Relaxed structures from a DFT study of these cases:
- an inhibitor layer of chlorotrimethylsilane (bound by SiMe3Cl → SiC3H9* + Cl*) on bare TiN(100)
- a full inhibitor layer of chlorotrimethylsilane (bound by SiMe3Cl → SiC3H9* + Cl*) on bare TiN(100)

They can include metastable forms and reference structures, such as a clean host or a free molecule. Learned potentials proposed many of the starting structures, and made any amorphous part.

A slab (80 N and 80 Ti atoms), relaxed in r2SCAN+rVV10 with the first 80 atoms held:
160
Lattice="13.3585 0 0 0 13.3585 0 0 0 22.5" pbc="T T F"
N 0 0 6
N 6.679 0 6
Ti 4.676 0.668 6
Ti 11.355 0.668 6
N 2.672 1.336 6
N 9.351 1.336 6
Ti 0.668 2.004 6
Ti 7.347 2.004 6
N 5.343 2.672 6
N 12.023 2.672 6
Ti 3.34 3.34 6
Ti 10.019 3.34 6
N 1.336 4.008 6
N 8.015 4.008 6
Ti 6.011 4.676 6
Ti 12.691 4.676 6
N 4.008 5.343 6
N 10.687 5.343 6
Ti 2.004 6.011 6
Ti 8.683 6.011 6
N 0 6.679 6
N 6.679 6.679 6
Ti 4.676 7.347 6
Ti 11.355 7.347 6
N 2.672 8.015 6
N 9.351 8.015 6
Ti 0.668 8.683 6
Ti 7.347 8.683 6
N 5.343 9.351 6
N 12.023 9.351 6
Ti 3.34 10.019 6
Ti 10.019 10.019 6
N 1.336 10.687 6
N 8.015 10.687 6
Ti 6.011 11.355 6
Ti 12.691 11.355 6
N 4.008 12.023 6
N 10.687 12.023 6
Ti 2.004 12.691 6
Ti 8.683 12.691 6
Ti 0 0 8.112
Ti 6.679 0 8.112
N 4.676 0.668 8.112
N 11.355 0.668 8.112
Ti 2.672 1.336 8.112
Ti 9.351 1.336 8.112
N 0.668 2.004 8.112
N 7.347 2.004 8.112
Ti 5.343 2.672 8.112
Ti 12.023 2.672 8.112
N 3.34 3.34 8.112
N 10.019 3.34 8.112
Ti 1.336 4.008 8.112
Ti 8.015 4.008 8.112
N 6.011 4.676 8.112
N 12.691 4.676 8.112
Ti 4.008 5.343 8.112
Ti 10.687 5.343 8.112
N 2.004 6.011 8.112
N 8.683 6.011 8.112
Ti 0 6.679 8.112
Ti 6.679 6.679 8.112
N 4.676 7.347 8.112
N 11.355 7.347 8.112
Ti 2.672 8.015 8.112
Ti 9.351 8.015 8.112
N 0.668 8.683 8.112
N 7.347 8.683 8.112
Ti 5.343 9.351 8.112
Ti 12.023 9.351 8.112
N 3.34 10.019 8.112
N 10.019 10.019 8.112
Ti 1.336 10.687 8.112
Ti 8.015 10.687 8.112
N 6.011 11.355 8.112
N 12.691 11.355 8.112
Ti 4.008 12.023 8.112
Ti 10.687 12.023 8.112
N 2.004 12.691 8.112
N 8.683 12.691 8.112
N 0 0 10.24
N 6.679 0 10.24
Ti 4.675 0.668 10.223
Ti 11.354 0.668 10.222
N 2.672 1.336 10.24
N 9.351 1.336 10.24
Ti 0.668 2.004 10.223
Ti 7.347 2.004 10.223
N 5.343 2.672 10.241
N 12.023 2.672 10.24
Ti 3.34 3.34 10.223
Ti 10.02 3.34 10.223
N 1.336 4.008 10.24
N 8.015 4.008 10.241
Ti 6.011 4.676 10.223
Ti 12.69 4.676 10.222
N 4.008 5.343 10.24
N 10.687 5.344 10.241
Ti 2.004 6.011 10.223
Ti 8.684 6.011 10.223
N 0 6.679 10.24
N 6.68 6.679 10.24
Ti 4.676 7.347 10.222
Ti 11.355 7.347 10.223
N 2.672 8.016 10.24
N 9.351 8.015 10.24
Ti 0.668 8.683 10.223
Ti 7.347 8.683 10.222
N 5.344 9.351 10.24
N 12.023 9.35 10.24
Ti 3.34 10.019 10.222
Ti 10.019 10.019 10.223
N 1.336 10.687 10.24
N 8.015 10.687 10.24
Ti 6.011 11.355 10.223
Ti 12.69 11.355 10.222
N 4.008 12.023 10.24
N 10.687 12.023 10.24
Ti 2.004 12.69 10.223
Ti 8.683 12.691 10.222
Ti 0 0 12.234
Ti 6.679 0 12.234
Ti 2.671 1.336 12.234
Ti 9.351 1.336 12.234
Ti 5.343 2.672 12.234
Ti 12.023 2.672 12.234
Ti 1.336 4.007 12.234
Ti 8.015 4.007 12.234
Ti 4.008 5.344 12.234
Ti 10.686 5.344 12.234
Ti 0 6.679 12.234
Ti 6.68 6.679 12.234
Ti 2.672 8.016 12.234
Ti 9.351 8.016 12.234
Ti 5.343 9.351 12.234
Ti 12.023 9.351 12.234
Ti 1.336 10.687 12.234
Ti 8.015 10.687 12.234
Ti 4.007 12.023 12.234
Ti 10.687 12.023 12.234
N 4.675 0.668 12.39
N 11.355 0.668 12.39
N 0.668 2.004 12.39
N 7.347 2.004 12.39
N 3.34 3.34 12.39
N 10.019 3.34 12.39
N 6.011 4.676 12.39
N 12.691 4.676 12.39
N 2.004 6.011 12.39
N 8.683 6.011 12.39
N 4.676 7.347 12.39
N 11.355 7.347 12.39
N 0.668 8.683 12.39
N 7.347 8.683 12.39
N 3.34 10.019 12.39
N 10.019 10.019 12.39
N 6.011 11.355 12.39
N 12.691 11.355 12.39
N 2.004 12.691 12.39
N 8.683 12.691 12.39

A slab (9 C, 3 Cl, 27 H, 80 N, 3 Si and 80 Ti atoms), relaxed in r2SCAN+rVV10 with the first 80 atoms held:
202
Lattice="13.3585 0 0 0 13.3585 0 0 0 22.5" pbc="T T F"
N 0 0 6
N 6.679 0 6
Ti 4.676 0.668 6
Ti 11.355 0.668 6
N 2.672 1.336 6
N 9.351 1.336 6
Ti 0.668 2.004 6
Ti 7.347 2.004 6
N 5.343 2.672 6
N 12.023 2.672 6
Ti 3.34 3.34 6
Ti 10.019 3.34 6
N 1.336 4.008 6
N 8.015 4.008 6
Ti 6.011 4.676 6
Ti 12.691 4.676 6
N 4.008 5.343 6
N 10.687 5.343 6
Ti 2.004 6.011 6
Ti 8.683 6.011 6
N 0 6.679 6
N 6.679 6.679 6
Ti 4.676 7.347 6
Ti 11.355 7.347 6
N 2.672 8.015 6
N 9.351 8.015 6
Ti 0.668 8.683 6
Ti 7.347 8.683 6
N 5.343 9.351 6
N 12.023 9.351 6
Ti 3.34 10.019 6
Ti 10.019 10.019 6
N 1.336 10.687 6
N 8.015 10.687 6
Ti 6.011 11.355 6
Ti 12.691 11.355 6
N 4.008 12.023 6
N 10.687 12.023 6
Ti 2.004 12.691 6
Ti 8.683 12.691 6
Ti 0 0 8.112
Ti 6.679 0 8.112
N 4.676 0.668 8.112
N 11.355 0.668 8.112
Ti 2.672 1.336 8.112
Ti 9.351 1.336 8.112
N 0.668 2.004 8.112
N 7.347 2.004 8.112
Ti 5.343 2.672 8.112
Ti 12.023 2.672 8.112
N 3.34 3.34 8.112
N 10.019 3.34 8.112
Ti 1.336 4.008 8.112
Ti 8.015 4.008 8.112
N 6.011 4.676 8.112
N 12.691 4.676 8.112
Ti 4.008 5.343 8.112
Ti 10.687 5.343 8.112
N 2.004 6.011 8.112
N 8.683 6.011 8.112
Ti 0 6.679 8.112
Ti 6.679 6.679 8.112
N 4.676 7.347 8.112
N 11.355 7.347 8.112
Ti 2.672 8.015 8.112
Ti 9.351 8.015 8.112
N 0.668 8.683 8.112
N 7.347 8.683 8.112
Ti 5.343 9.351 8.112
Ti 12.023 9.351 8.112
N 3.34 10.019 8.112
N 10.019 10.019 8.112
Ti 1.336 10.687 8.112
Ti 8.015 10.687 8.112
N 6.011 11.355 8.112
N 12.691 11.355 8.112
Ti 4.008 12.023 8.112
Ti 10.687 12.023 8.112
N 2.004 12.691 8.112
N 8.683 12.691 8.112
N 13.352 -0.001 10.24
Ti 4.655 0.672 10.217
Ti 11.329 0.673 10.214
Ti 0.693 1.99 10.222
Ti 7.375 1.993 10.24
N 5.352 2.675 10.239
N 12.028 2.677 10.243
Ti 3.33 3.323 10.224
Ti 10.005 3.336 10.229
Ti 6.026 4.703 10.228
Ti 12.7 4.7 10.229
Ti 2.001 6.046 10.233
Ti 8.669 6.013 10.237
N -0.001 6.675 10.245
N 6.676 6.681 10.25
Ti 4.68 7.349 10.242
Ti 11.382 7.341 10.226
N 9.354 8.016 10.25
Ti 0.68 8.649 10.22
Ti 7.334 8.678 10.224
N 12.022 9.352 10.249
Ti 3.332 9.992 10.227
Ti 9.989 10.032 10.218
N 1.339 10.686 10.244
N 8.013 10.688 10.245
Ti 6.05 11.346 10.23
Ti 12.697 11.349 10.229
N 4.013 12.013 10.237
N 10.691 12.021 10.246
Ti 2.012 12.721 10.212
Ti 8.686 12.694 10.231
N 6.677 0.002 10.254
N 2.675 1.338 10.263
N 9.353 1.337 10.268
N 1.338 4.015 10.251
N 8.014 4.008 10.251
N 4.005 5.342 10.257
N 10.685 5.343 10.253
N 2.679 8.015 10.275
N 5.342 9.353 10.255
Ti 5.327 2.664 12.222
Ti 12.015 2.67 12.228
Ti 1.341 3.996 12.247
Ti 9.35 8.022 12.242
Ti 12.019 9.357 12.243
Ti 1.335 10.679 12.234
Ti 4.002 12.037 12.217
Ti 10.693 12.028 12.247
Ti 0.013 13.357 12.233
Ti 6.691 0.004 12.281
N 4.683 0.664 12.32
N 11.382 0.66 12.311
N 0.658 2.006 12.34
N 3.344 3.346 12.331
N 10.03 3.353 12.335
Ti 8.017 3.994 12.285
N 6.002 4.647 12.294
N 12.696 4.649 12.336
Ti 10.692 5.35 12.277
Ti 4.009 5.353 12.276
N 4.679 7.349 12.344
N 11.334 7.367 12.325
N 0.657 8.693 12.336
Ti 5.336 9.353 12.28
N 3.342 10.044 12.326
N 5.982 11.365 12.297
N 2.001 12.679 12.331
N 8.695 12.695 12.325
N 7.341 2 12.357
N 2.006 6.003 12.366
N 8.694 6.019 12.357
Ti 0.012 6.677 12.394
Ti 6.694 6.685 12.416
N 7.35 8.678 12.367
N 10.024 10.02 12.386
Ti 8.034 10.685 12.394
N 12.696 11.355 12.386
Ti 2.674 1.336 12.475
Ti 9.371 1.337 12.464
Ti 2.67 8.026 12.486
H 7.278 3.409 14.448
H 10.214 6.182 14.632
H 4.892 10.276 14.618
H 7.227 0.272 14.661
H 4.5 4.126 14.717
H 11.033 4.582 14.654
H 3.892 5.82 14.719
H 5.551 12.961 14.685
Cl 2.708 1.343 14.798
Cl 9.604 1.327 14.792
Cl 2.693 8.207 14.807
H 8.618 4.49 14.922
Si 6.43 5.793 14.914
Si 12.724 6.485 14.939
H 5.999 8.903 14.891
Si 7.268 11.085 14.88
C 7.559 4.266 15.082
C 4.65 5.132 15.126
C 11.035 5.6 15.073
C 6.569 12.851 15.075
H 11.622 8.72 15.167
C 5.782 9.941 15.17
H 0.615 4.436 15.619
C 12.421 8.19 15.705
H 13.326 8.799 15.671
C 0.537 5.46 16.001
H 1.538 5.892 16.009
H 7.507 3.843 16.092
H 10.743 5.457 16.12
H 6.498 13.124 16.133
H 4.382 5.053 16.185
H 8.955 9.815 16.221
H 5.453 9.907 16.213
H 9.345 11.537 16.174
C 8.526 10.819 16.26
H 7.738 7.372 16.385
C 6.802 6.813 16.463
H 6.004 7.527 16.671
H 12.099 8.119 16.749
H 0.183 5.391 17.035
H 8.066 10.95 17.245
H 6.883 6.142 17.325
